Relaxed structures from a DFT study of these cases, among others:
- the reaction HCl(g) → HCl(surface, split or whole) on initially bare bixbyite In2O3(111), after adsorbing 0.6 HCl per nm²
- the reaction HCl(g) → HCl(surface, split or whole) on initially bare bixbyite In2O3(111), after adsorbing 1.7 HCl per nm²
- the removal of one surface atom as H2O(g) on initially bare bixbyite In2O3(111), after adsorbing 1.7 HCl per nm²
- the reaction HCl(g) → HCl(surface, split or whole) on initially bare bixbyite In2O3(111), after adsorbing 3.4 HCl per nm²
- the removal of one surface atom as InCl3(g) on initially bare bixbyite In2O3(111), after adsorbing 3.4 HCl per nm²
- the removal of one surface atom as H2O(g) on initially bare bixbyite In2O3(111), after adsorbing 3.4 HCl per nm²
- the reaction HCl(g) → HCl(surface, split or whole) on initially bare bixbyite In2O3(111), after adsorbing 5.1 HCl per nm²
- the removal of one surface atom as InCl3(g) on initially bare bixbyite In2O3(111), after adsorbing 5.1 HCl per nm²

They can include metastable forms and reference structures, such as a clean host or a free molecule. Learned potentials proposed many of the starting structures, and made any amorphous part.

A coverage's candidates (ClHIn48O72), relaxed in r2SCAN+rVV10 with the first 40 atoms held:
122
Lattice="14.3236 0 0 -7.1618 12.4046 0 0 0 27" pbc="T T F"
O -0.072 6.263 2
O 1.769 9.211 2
O -1.705 9.331 2
O 3.417 6.011 2.369
O -3.668 6.436 2.37
O 0.243 12.359 2.369
O 10.505 0.03 2.508
O 8.788 2.981 2.468
O 1.933 3.287 2.508
O 5.347 3.3 2.468
O 7.343 6.12 2.468
O 9.039 9.083 2.508
In -0.003 8.268 2.784
In 6.966 1.944 2.857
In 9.152 5.06 2.857
In 5.36 5.396 2.857
In -1.804 5.543 2.966
In 3.259 8.071 2.965
In -1.463 11.191 2.966
In 10.611 2.016 3.104
In 3.6 2.203 3.105
In 1.517 5.307 3.093
In 7.267 8.181 3.105
In -3.327 8.433 3.094
In 1.802 11.065 3.093
In 0.326 2.225 3.333
In -5.4 11.005 3.333
In 5.066 11.575 3.333
O 1.904 0.682 3.372
O 12.775 1.308 3.37
O 6.798 10.41 3.373
O 5.116 0.781 3.595
O 11.085 4.04 3.595
O 5.277 7.579 3.595
O -0.346 4.232 3.854
O 3.665 9.989 3.854
O -3.326 10.585 3.854
O 1.596 7.308 4.069
O -1.633 7.364 4.07
O 0.03 10.133 4.069
O 7.206 2.215 4.95
O 8.804 5.171 4.948
O 5.449 5.049 4.955
O 10.524 1.818 5.231
O 3.476 2.386 5.232
O 7.489 8.206 5.232
O 1.977 11.642 5.346
O 1.925 4.87 5.38
O -3.923 8.293 5.359
O 0.286 1.973 5.479
O -5.603 11.139 5.473
O 5.285 11.677 5.468
In 5.6 7.109 5.74
In 2.053 0.832 5.801
In 5.359 1.278 5.775
In 10.531 3.989 5.754
In 6.85 10.216 5.801
In 12.561 1.336 5.888
In -0.006 4.128 5.983
In 7.158 4.146 5.97
In -3.582 10.332 5.966
In 3.571 10.35 5.971
In 8.693 1.157 6.141
In 1.741 6.928 6.127
In -2.049 7.44 6.114
In 0.302 10.459 6.128
In 3.787 4.279 6.195
In 8.973 6.976 6.184
O -0.309 6.278 6.487
O 1.922 9.005 6.508
O 5.187 9.017 6.548
O -1.592 9.523 6.454
O -1.939 3.369 6.62
O -3.263 12.374 6.572
O 6.825 0.064 6.733
O 10.857 5.881 6.71
O 3.804 6.452 6.718
O 5.508 3.124 6.985
O 8.865 3.277 6.967
O 7.096 6.083 6.984
O 1.653 0.935 7.852
O 7.075 10.559 7.884
O 12.648 0.873 7.967
O 0.334 4.034 8.106
O -3.847 10.099 8.088
O 3.605 10.691 8.104
O 9.058 0.772 8.187
O 9.198 7.499 8.341
O 3.235 4.226 8.357
O 0.339 10.23 8.434
In -0.326 6.049 8.624
O 1.542 6.984 8.603
O -1.916 7.587 8.577
In -1.767 9.671 8.592
In 2.1 9.162 8.676
In 5.359 9.503 8.739
In 10.724 6.076 8.84
In 3.685 6.245 8.846
In -3.793 12.252 8.842
In 7.182 0.028 8.932
In -1.553 2.951 8.878
In 0.053 0.041 9.05
In 1.805 2.744 8.986
In 8.624 9.493 8.964
In 10.894 0.188 9.086
In 8.949 2.888 9.062
In 5.192 3.192 9.09
In 7.354 6.316 9.084
O -1.938 4.982 9.442
O 3.821 8.233 9.443
O -1.847 11.587 9.42
O 6.996 2.139 9.471
O 8.978 4.986 9.478
O 5.528 5.289 9.472
O 3.663 1.838 9.582
O 10.879 2.265 9.618
O 6.921 8.321 9.571
O 0.061 1.989 9.933
O -5.473 11.366 9.909
O 5.441 11.419 10.059
Cl 1.967 11.592 10.785
H 5.455 11.32 11.018

A coverage's candidates (Cl3H3In48O72), relaxed in r2SCAN+rVV10 with the first 40 atoms held:
126
Lattice="14.3236 0 0 -7.1618 12.4046 0 0 0 27" pbc="T T F"
O -0.072 6.263 2
O 1.769 9.211 2
O -1.705 9.331 2
O 3.417 6.011 2.369
O -3.668 6.436 2.37
O 0.243 12.359 2.369
O 10.505 0.03 2.508
O 8.788 2.981 2.468
O 1.933 3.287 2.508
O 5.347 3.3 2.468
O 7.343 6.12 2.468
O 9.039 9.083 2.508
In -0.003 8.268 2.784
In 6.966 1.944 2.857
In 9.152 5.06 2.857
In 5.36 5.396 2.857
In -1.804 5.543 2.966
In 3.259 8.071 2.965
In -1.463 11.191 2.966
In 10.611 2.016 3.104
In 3.6 2.203 3.105
In 1.517 5.307 3.093
In 7.267 8.181 3.105
In -3.327 8.433 3.094
In 1.802 11.065 3.093
In 0.326 2.225 3.333
In -5.4 11.005 3.333
In 5.066 11.575 3.333
O 1.904 0.682 3.372
O 12.775 1.308 3.37
O 6.798 10.41 3.373
O 5.116 0.781 3.595
O 11.085 4.04 3.595
O 5.277 7.579 3.595
O -0.346 4.232 3.854
O 3.665 9.989 3.854
O -3.326 10.585 3.854
O 1.596 7.308 4.069
O -1.633 7.364 4.07
O 0.03 10.133 4.069
O 7.227 2.203 4.934
O 5.454 5.04 4.934
O 8.797 5.157 4.934
O 10.524 1.819 5.225
O 3.472 2.377 5.225
O 7.481 8.205 5.225
O 1.928 4.864 5.347
O -3.916 8.299 5.348
O 1.98 11.642 5.347
O 0.286 1.963 5.488
O -5.607 11.17 5.489
O 5.313 11.671 5.488
In 2.045 0.86 5.834
In 5.375 1.28 5.753
In 12.551 1.341 5.834
In 10.522 4.015 5.753
In 5.581 7.105 5.753
In 6.881 10.2 5.834
In 0.014 4.124 5.973
In 7.159 4.134 5.96
In -3.599 10.326 5.973
In 3.578 10.354 5.973
In 8.696 1.154 6.133
In 3.811 4.292 6.133
In 1.747 6.926 6.133
In 8.971 6.955 6.134
In -2.04 7.424 6.134
In 0.285 10.455 6.134
O -0.304 6.218 6.486
O 1.923 9.031 6.485
O -1.627 9.555 6.486
O 3.886 -0.001 6.57
O 12.376 3.366 6.57
O 5.215 9.036 6.57
O 6.822 0.059 6.735
O 10.856 5.879 6.735
O 3.8 6.463 6.735
O 5.551 3.085 6.956
O 8.872 3.265 6.956
O 7.055 6.051 6.957
O 12.665 0.93 7.96
O 1.633 0.967 7.96
O 7.18 10.503 7.96
O 0.267 3.901 8.122
O -3.919 10.219 8.123
O 3.644 10.685 8.123
O 9.071 0.772 8.175
O 3.292 4.159 8.176
O 9.116 7.47 8.176
O 1.521 6.997 8.463
O -1.865 7.584 8.464
O 0.337 10.223 8.464
In -0.298 6.011 8.647
In 2.1 9.14 8.647
In -1.809 9.653 8.648
In -1.68 3.037 8.751
In 5.367 9.431 8.751
In -3.694 12.337 8.751
In 7.207 0.016 8.931
In 3.571 6.151 8.93
In 10.702 6.233 8.93
In 7.159 12.403 8.907
In 10.879 0.183 9.089
In 1.879 2.888 9.089
In 8.939 2.918 9.052
In 5.217 3.2 9.052
In 7.323 6.283 9.053
In 8.72 9.33 9.089
O -1.965 5.018 9.426
O 3.794 8.193 9.426
O -1.835 11.594 9.426
O 7.006 2.128 9.46
O 8.974 5.004 9.46
O 5.499 5.269 9.46
O 3.684 1.847 9.612
O 10.877 2.267 9.613
O 6.917 8.287 9.612
O 0.009 1.928 10.051
O -5.5 11.427 10.051
O 5.481 11.45 10.051
Cl 1.943 4.827 10.821
Cl -3.955 8.302 10.821
Cl 1.999 11.68 10.822
H -0.081 1.984 11.009
H 5.479 11.344 11.009
H -5.407 11.478 11.009

A coverage's candidates (Cl6H6In48O72), relaxed in r2SCAN+rVV10 with the first 40 atoms held:
132
Lattice="14.3236 0 0 -7.1618 12.4046 0 0 0 27" pbc="T T F"
O -0.072 6.263 2
O 1.769 9.211 2
O -1.705 9.331 2
O 3.417 6.011 2.369
O -3.668 6.436 2.37
O 0.243 12.359 2.369
O 10.505 0.03 2.508
O 8.788 2.981 2.468
O 1.933 3.287 2.508
O 5.347 3.3 2.468
O 7.343 6.12 2.468
O 9.039 9.083 2.508
In -0.003 8.268 2.784
In 6.966 1.944 2.857
In 9.152 5.06 2.857
In 5.36 5.396 2.857
In -1.804 5.543 2.966
In 3.259 8.071 2.965
In -1.463 11.191 2.966
In 10.611 2.016 3.104
In 3.6 2.203 3.105
In 1.517 5.307 3.093
In 7.267 8.181 3.105
In -3.327 8.433 3.094
In 1.802 11.065 3.093
In 0.326 2.225 3.333
In -5.4 11.005 3.333
In 5.066 11.575 3.333
O 1.904 0.682 3.372
O 12.775 1.308 3.37
O 6.798 10.41 3.373
O 5.116 0.781 3.595
O 11.085 4.04 3.595
O 5.277 7.579 3.595
O -0.346 4.232 3.854
O 3.665 9.989 3.854
O -3.326 10.585 3.854
O 1.596 7.308 4.069
O -1.633 7.364 4.07
O 0.03 10.133 4.069
O 5.443 5.006 4.94
O 8.783 5.105 4.939
O 7.23 2.225 4.958
O 10.496 1.856 5.241
O 3.506 2.37 5.239
O 7.47 8.214 5.221
O 1.937 4.847 5.333
O -3.923 8.291 5.324
O 1.99 11.658 5.356
O 0.285 1.968 5.498
O -5.594 11.159 5.491
O 5.296 11.668 5.483
In 5.556 7.098 5.741
In 2.054 0.855 5.826
In 5.382 1.295 5.778
In 12.544 1.341 5.836
In 10.522 4.014 5.776
In 6.879 10.216 5.853
In 7.138 4.129 5.992
In -0.001 4.171 5.97
In -3.571 10.305 5.974
In 3.564 10.319 5.978
In 1.744 6.91 6.122
In 8.958 6.951 6.09
In -2.044 7.436 6.112
In 0.3 10.444 6.112
In 8.703 1.163 6.151
In 3.796 4.274 6.176
O -0.327 6.249 6.475
O 1.931 9.009 6.479
O -1.612 9.574 6.499
O 12.381 3.359 6.593
O 5.224 9.026 6.587
O -3.246 12.377 6.557
O 6.862 0.112 6.749
O 10.793 5.877 6.723
O 3.813 6.408 6.737
O 7.06 6.06 6.916
O 5.569 3.078 7.079
O 8.857 3.317 7.099
O 12.546 0.911 7.938
O 1.719 0.953 7.933
O 7.151 10.579 7.97
O 0.306 4.071 8.085
O -3.902 10.135 8.126
O 3.579 10.644 8.115
O 9.111 0.86 8.242
O 3.265 4.043 8.245
O 9.03 7.471 8.157
O 1.567 6.93 8.322
O -1.973 7.577 8.306
O 0.385 10.289 8.311
In -0.325 6.131 8.717
In 2.005 9.051 8.712
In -1.697 9.587 8.728
In -3.727 12.206 8.693
In -1.492 3.051 8.758
In 5.311 9.471 8.766
In -0.012 0.092 8.93
In 3.493 6.164 8.942
In -3.601 6.337 8.878
In 0.083 12.297 8.89
In 7.209 6.47 8.968
In 10.895 0.08 9.074
In 8.931 2.845 9.141
In 8.693 9.373 9.081
In 1.72 2.897 9.157
In 5.108 3.365 9.161
O 5.465 5.439 9.323
O -2.029 5.02 9.375
O 3.763 8.204 9.44
O -1.836 11.576 9.404
O 6.891 2.002 9.498
O 8.881 5.097 9.558
O 3.574 1.701 9.733
O 11.019 2.255 9.723
O 6.889 8.402 9.656
O -0.021 1.958 9.9
O -5.489 11.414 10.045
O 5.443 11.447 10.061
H 6.81 2.057 10.476
H 8.907 4.957 10.527
Cl -0.079 8.289 10.531
H 3.871 1.71 10.664
H 10.936 2.477 10.669
Cl 1.938 4.924 10.792
Cl -4.045 8.143 10.808
Cl 1.951 11.701 10.795
H 5.441 11.361 11.022
H -5.398 11.484 11.002
Cl 8.912 2.988 11.637
Cl 5.204 3.203 11.645

A coverage's candidates (Cl9H9In48O72), relaxed in r2SCAN+rVV10 with the first 40 atoms held:
138
Lattice="14.3236 0 0 -7.1618 12.4046 0 0 0 27" pbc="T T F"
O -0.072 6.263 2
O 1.769 9.211 2
O -1.705 9.331 2
O 3.417 6.011 2.369
O -3.668 6.436 2.37
O 0.243 12.359 2.369
O 10.505 0.03 2.508
O 8.788 2.981 2.468
O 1.933 3.287 2.508
O 5.347 3.3 2.468
O 7.343 6.12 2.468
O 9.039 9.083 2.508
In -0.003 8.268 2.784
In 6.966 1.944 2.857
In 9.152 5.06 2.857
In 5.36 5.396 2.857
In -1.804 5.543 2.966
In 3.259 8.071 2.965
In -1.463 11.191 2.966
In 10.611 2.016 3.104
In 3.6 2.203 3.105
In 1.517 5.307 3.093
In 7.267 8.181 3.105
In -3.327 8.433 3.094
In 1.802 11.065 3.093
In 0.326 2.225 3.333
In -5.4 11.005 3.333
In 5.066 11.575 3.333
O 1.904 0.682 3.372
O 12.775 1.308 3.37
O 6.798 10.41 3.373
O 5.116 0.781 3.595
O 11.085 4.04 3.595
O 5.277 7.579 3.595
O -0.346 4.232 3.854
O 3.665 9.989 3.854
O -3.326 10.585 3.854
O 1.596 7.308 4.069
O -1.633 7.364 4.07
O 0.03 10.133 4.069
O 7.251 2.21 4.936
O 5.471 5.073 4.923
O 8.844 5.153 4.928
O 10.522 1.826 5.222
O 3.44 2.369 5.224
O 7.495 8.21 5.233
O 1.926 4.866 5.33
O -3.904 8.277 5.393
O 1.995 11.647 5.36
O 0.275 1.968 5.504
O -5.609 11.164 5.495
O 5.299 11.673 5.478
In 10.512 4.024 5.75
In 2.036 0.858 5.838
In 5.342 1.309 5.802
In 12.54 1.339 5.783
In 5.622 7.096 5.837
In 6.87 10.202 5.81
In 7.18 4.122 5.943
In 0.017 4.169 5.953
In -3.569 10.303 5.983
In 3.552 10.318 5.977
In 8.704 1.15 6.139
In 3.796 4.295 6.109
In 1.762 6.967 6.129
In -2.008 7.392 6.129
In 0.254 10.47 6.118
In 8.963 6.963 6.167
O -0.256 6.243 6.549
O 5.2 9.063 6.524
O -3.306 12.352 6.523
O 6.829 0.079 6.649
O -1.957 3.391 6.561
O 1.855 9.069 6.576
O -1.617 9.505 6.553
O 3.784 6.415 6.674
O 10.801 5.884 6.816
O 5.505 3.181 6.86
O 7.182 5.996 6.901
O 8.926 3.246 6.987
O 12.585 0.91 7.904
O 7.219 10.473 7.94
O 1.731 1.078 8.017
O 0.24 3.978 8.063
O 3.631 10.58 8.124
O -3.805 10.208 8.161
O 8.962 0.826 8.279
O 3.327 4.094 8.286
O 8.939 7.472 8.347
O 1.727 7.038 8.379
O -1.84 7.44 8.365
O 0.214 10.441 8.376
In -1.611 2.977 8.648
O 5.199 1.174 8.681
O 5.559 7.255 8.667
In -3.656 12.344 8.734
In -0.118 6.1 8.791
In 1.901 9.267 8.808
In 5.401 9.372 8.765
In -1.733 9.465 8.778
In 0.006 0.006 8.86
In 6.99 0.056 8.861
In 3.667 6.323 8.87
In -3.573 6.404 8.925
In 5.174 3.202 9
In 7.261 6.139 9.045
In 10.822 0.059 9.085
In 8.809 2.932 9.071
O 7.035 4.054 9.097
In 1.717 3.028 9.196
In 8.802 9.435 9.164
O -1.927 4.98 9.509
O 10.854 2.235 9.624
O 9.558 4.874 9.723
O -0.102 1.933 9.934
O 3.559 8.437 9.89
O -1.934 11.259 9.918
O -5.409 11.522 9.982
O 5.479 11.581 9.982
O 7 9.231 10.273
H -1.934 4.708 10.465
H 11.133 2.486 10.565
H 9.228 5.116 10.609
Cl 0.016 8.362 10.576
Cl 3.165 1.823 10.835
H -0.457 2.123 10.837
Cl 1.127 4.981 10.786
Cl 4.59 5.053 10.824
Cl -3.654 8.381 10.756
H 7.007 8.444 10.848
H 3.452 8.542 10.844
Cl 2.314 11.234 10.839
Cl 7.491 1.584 10.87
H -1.908 11.14 10.876
H 5.537 11.398 10.927
H -5.359 11.682 10.932
Cl 7.702 6.49 11.451
Cl 12.333 3.153 11.925

A coverage's candidates (Cl12H12In48O72), relaxed in r2SCAN+rVV10 with the first 40 atoms held:
144
Lattice="14.3236 0 0 -7.1618 12.4046 0 0 0 27" pbc="T T F"
O -0.072 6.263 2
O 1.769 9.211 2
O -1.705 9.331 2
O 3.417 6.011 2.369
O -3.668 6.436 2.37
O 0.243 12.359 2.369
O 10.505 0.03 2.508
O 8.788 2.981 2.468
O 1.933 3.287 2.508
O 5.347 3.3 2.468
O 7.343 6.12 2.468
O 9.039 9.083 2.508
In -0.003 8.268 2.784
In 6.966 1.944 2.857
In 9.152 5.06 2.857
In 5.36 5.396 2.857
In -1.804 5.543 2.966
In 3.259 8.071 2.965
In -1.463 11.191 2.966
In 10.611 2.016 3.104
In 3.6 2.203 3.105
In 1.517 5.307 3.093
In 7.267 8.181 3.105
In -3.327 8.433 3.094
In 1.802 11.065 3.093
In 0.326 2.225 3.333
In -5.4 11.005 3.333
In 5.066 11.575 3.333
O 1.904 0.682 3.372
O 12.775 1.308 3.37
O 6.798 10.41 3.373
O 5.116 0.781 3.595
O 11.085 4.04 3.595
O 5.277 7.579 3.595
O -0.346 4.232 3.854
O 3.665 9.989 3.854
O -3.326 10.585 3.854
O 1.596 7.308 4.069
O -1.633 7.364 4.07
O 0.03 10.133 4.069
O 5.402 5.047 4.944
O 8.78 5.126 4.945
O 7.215 2.254 4.954
O 10.472 1.856 5.224
O 7.464 8.195 5.221
O 3.468 2.385 5.253
O -3.908 8.277 5.343
O 1.968 11.647 5.315
O 1.938 4.865 5.382
O 5.315 11.654 5.437
O 0.3 1.978 5.471
O -5.589 11.172 5.49
In 10.517 4.036 5.738
In 5.347 1.315 5.769
In 12.553 1.331 5.766
In 5.56 7.11 5.763
In 6.888 10.207 5.813
In 2.025 0.869 5.896
In 7.087 4.162 5.949
In 0.014 4.13 5.984
In -3.551 10.299 5.969
In 3.559 10.336 5.953
In 8.678 1.144 6.13
In 1.76 6.929 6.144
In 8.95 6.965 6.114
In -2.013 7.407 6.14
In 0.289 10.482 6.126
In 3.756 4.279 6.265
O 12.345 3.376 6.517
O -0.3 6.203 6.532
O 1.949 9.036 6.549
O -1.582 9.517 6.525
O 5.208 9.054 6.579
O -3.284 12.384 6.555
O 6.811 0.147 6.735
O 10.791 5.892 6.763
O 3.833 6.411 6.782
O 5.486 3.149 7.019
O 8.83 3.277 7.001
O 7.062 6.049 6.969
O 12.746 0.865 7.792
O 7.256 10.455 7.914
H 4.416 11.961 7.915
H 8.889 3.399 7.965
O 3.861 11.132 7.954
O 9.175 0.645 8.124
O 1.681 1.015 8.054
O 0.19 3.858 8.098
O -3.833 10.103 8.09
O 8.97 7.519 8.185
H 2.571 12.242 8.175
O 0.416 10.409 8.3
O 1.603 6.893 8.374
O -1.868 7.485 8.407
O 3.218 4.166 8.48
In 12.594 2.852 8.62
In 5.3 9.679 8.715
In -3.692 12.199 8.691
In -0.244 5.962 8.76
In 1.814 8.989 8.79
In -1.65 9.577 8.753
H 10.181 1.672 8.907
In -3.639 6.398 8.892
In 7.145 12.399 8.932
In 7.191 0.052 8.954
In 3.602 6.294 8.975
In 5.217 3.378 9.126
In 7.342 6.308 9.066
In 8.771 9.414 9.074
O 3.738 8.438 9.222
O 6.96 2.174 9.339
In 1.685 2.904 9.343
O -2.137 4.914 9.419
O 9.046 5.078 9.39
O 5.516 5.438 9.428
O -1.831 11.543 9.402
O 3.976 1.695 9.482
O 10.721 2.299 9.464
O 6.834 8.367 9.675
O -0.35 1.887 9.973
O -5.386 11.399 9.989
O 5.943 11.121 10.14
H 7.381 2.342 10.203
H 9.061 4.573 10.226
H 3.864 1.604 10.448
H -2.145 4.683 10.389
H 6.657 8.3 10.628
Cl 0.016 8.541 10.61
Cl 0.816 4.97 10.818
Cl -3.973 8.227 10.787
H 5.359 11.505 10.82
H -0.421 1.977 10.936
H -5.347 11.614 10.933
Cl 1.465 12.189 11.012
In 10.43 1.824 11.495
Cl 2.047 1.811 11.598
Cl 3.53 6.701 11.66
Cl 5.153 3.277 11.836
Cl 7.452 6.494 11.917
Cl 8.532 3.188 11.982
Cl 12.09 3.566 12.087
Cl 11.664 0.086 12.533
In 5.364 5.521 12.657
Cl 5.293 5.607 14.96

A coverage's candidates (Cl18H18In48O72), relaxed in r2SCAN+rVV10 with the first 40 atoms held:
156
Lattice="14.3236 0 0 -7.1618 12.4046 0 0 0 27" pbc="T T F"
O -0.072 6.263 2
O 1.769 9.211 2
O -1.705 9.331 2
O 3.417 6.011 2.369
O -3.668 6.436 2.37
O 0.243 12.359 2.369
O 10.505 0.03 2.508
O 8.788 2.981 2.468
O 1.933 3.287 2.508
O 5.347 3.3 2.468
O 7.343 6.12 2.468
O 9.039 9.083 2.508
In -0.003 8.268 2.784
In 6.966 1.944 2.857
In 9.152 5.06 2.857
In 5.36 5.396 2.857
In -1.804 5.543 2.966
In 3.259 8.071 2.965
In -1.463 11.191 2.966
In 10.611 2.016 3.104
In 3.6 2.203 3.105
In 1.517 5.307 3.093
In 7.267 8.181 3.105
In -3.327 8.433 3.094
In 1.802 11.065 3.093
In 0.326 2.225 3.333
In -5.4 11.005 3.333
In 5.066 11.575 3.333
O 1.904 0.682 3.372
O 12.775 1.308 3.37
O 6.798 10.41 3.373
O 5.116 0.781 3.595
O 11.085 4.04 3.595
O 5.277 7.579 3.595
O -0.346 4.232 3.854
O 3.665 9.989 3.854
O -3.326 10.585 3.854
O 1.596 7.308 4.069
O -1.633 7.364 4.07
O 0.03 10.133 4.069
O 5.47 5.004 4.938
O 7.267 2.168 4.959
O 8.807 5.142 4.956
O 10.536 1.873 5.243
O 3.492 2.375 5.215
O 7.485 8.165 5.229
O 1.898 4.855 5.349
O 1.991 11.656 5.344
O -3.907 8.296 5.397
O 0.292 2.016 5.487
O -5.582 11.157 5.489
O 5.338 11.698 5.459
In 5.37 1.272 5.698
In 10.566 4.052 5.746
In 2.023 0.86 5.787
In 12.567 1.349 5.821
In 5.576 7.109 5.841
In 6.884 10.205 5.848
In 7.148 4.132 5.949
In 0.006 4.185 5.998
In -3.545 10.314 5.976
In 3.583 10.336 6.044
In 3.791 4.275 6.089
In 1.795 6.972 6.109
In -2.023 7.46 6.147
In 0.39 10.332 6.115
In 8.747 1.115 6.169
In 8.925 6.958 6.178
O 1.968 9.008 6.336
O 5.241 9.057 6.513
O -3.289 12.397 6.508
O -1.926 3.418 6.617
O -0.266 6.294 6.577
O -1.559 9.58 6.569
O -0.339 12.381 6.641
O 3.773 6.354 6.673
O 10.796 5.911 6.788
O 8.875 3.248 6.938
O 5.628 2.982 6.99
O 7.033 5.964 7.054
H -0.736 12.268 7.554
O 12.783 0.984 7.909
O 1.686 1.076 7.906
H 8.947 3.39 7.902
O 7.27 10.481 7.944
O 9.33 0.789 8.142
O 3.903 10.826 8.077
O 3.412 4.029 8.161
O 0.275 4.076 8.207
O 8.874 7.542 8.244
O -3.801 10.169 8.158
O -1.961 7.575 8.403
O 1.719 6.952 8.461
In -3.79 12.309 8.646
In -0.294 6.165 8.747
H 1.695 7.901 8.707
H 8.654 1.08 8.776
In -1.544 2.972 8.76
O 5.189 7.412 8.801
In 5.313 9.507 8.818
In -1.757 9.655 8.798
Cl 0.693 9.984 8.84
O -1.722 11.927 8.802
In 3.659 6.07 8.91
In -3.682 6.424 8.914
In -7.095 12.403 8.908
In 5.224 3.016 9.018
In 1.849 2.957 9.147
In 11.068 0.168 9.174
In 7.074 6.563 9.166
In 8.824 9.468 9.176
O -2.053 4.999 9.453
Cl 9.026 4.652 9.582
H -1.281 12.214 9.619
O 3.65 1.777 9.733
O 5.543 4.953 9.782
O 0.135 1.958 10.015
O 11.371 2.098 10.012
O 7.049 8.751 10.01
O -5.37 11.517 9.978
Cl 7.025 1.883 10.116
O 5.661 11.492 10.079
H -2.1 4.96 10.451
H 3.455 1.507 10.746
Cl 2.344 4.801 10.81
H 5.463 5.01 10.754
Cl 3.46 8.982 10.837
O 2.588 11.968 10.81
Cl -4.193 7.888 10.926
H -5.184 11.917 10.897
H 0.06 1.836 10.987
Cl -0.19 7.084 11.049
H 6.886 8.907 10.982
H 5.771 11.414 11.045
H 2.655 11.03 11.072
Cl -1.966 10.158 11.217
O 7.438 6.316 11.356
H 9.469 0.094 11.585
H 8.225 6.78 11.684
H 6.677 6.498 11.964
Cl 2.575 0.87 12.131
In 11.354 2.412 12.058
Cl -2.483 4.713 12.395
Cl 4.824 6.241 12.677
Cl 6.464 9.616 12.748
Cl 13.186 1.073 12.769
In -0.304 8.907 12.934
Cl 9.292 1.746 12.962
Cl 0.527 11.118 13.244
In 4.273 8.568 13.336
O 3.548 10.727 13.54
Cl 1.761 7.787 13.708
H 2.578 10.814 13.672
Cl -2.024 8.028 14.203
H 3.962 11.039 14.358
Cl 4.61 8.563 15.669
